Relaxed structures from a DFT study of gaseous BHF; name: fluorohydridoboron

They can include metastable forms and fragments. An ion may have rearranged or come apart. Learned potentials proposed many of the starting structures.

The neutral form of BHF (1 B, 1 F and 1 H atoms, doublet), relaxed in ωB97X-D3(BJ):
3
pbc="F F F"
B 0.153 0.327 0.203
H -0.994 0.049 0.456
F 0.841 -0.377 -0.659

The cation of BHF (1 B, 1 F and 1 H atoms, charge +1, singlet), relaxed in ωB97X-D3(BJ):
3
pbc="F F F"
B -0.011 0.002 0.006
H -1.014 0.2 0.596
F 1.024 -0.202 -0.602

The anion of BHF (1 B, 1 F and 1 H atoms, charge -1, singlet), relaxed in ωB97X-D3(BJ):
3
pbc="F F F"
B 0.177 0.468 0.23
H -0.955 -0.074 0.455
F 0.778 -0.394 -0.686
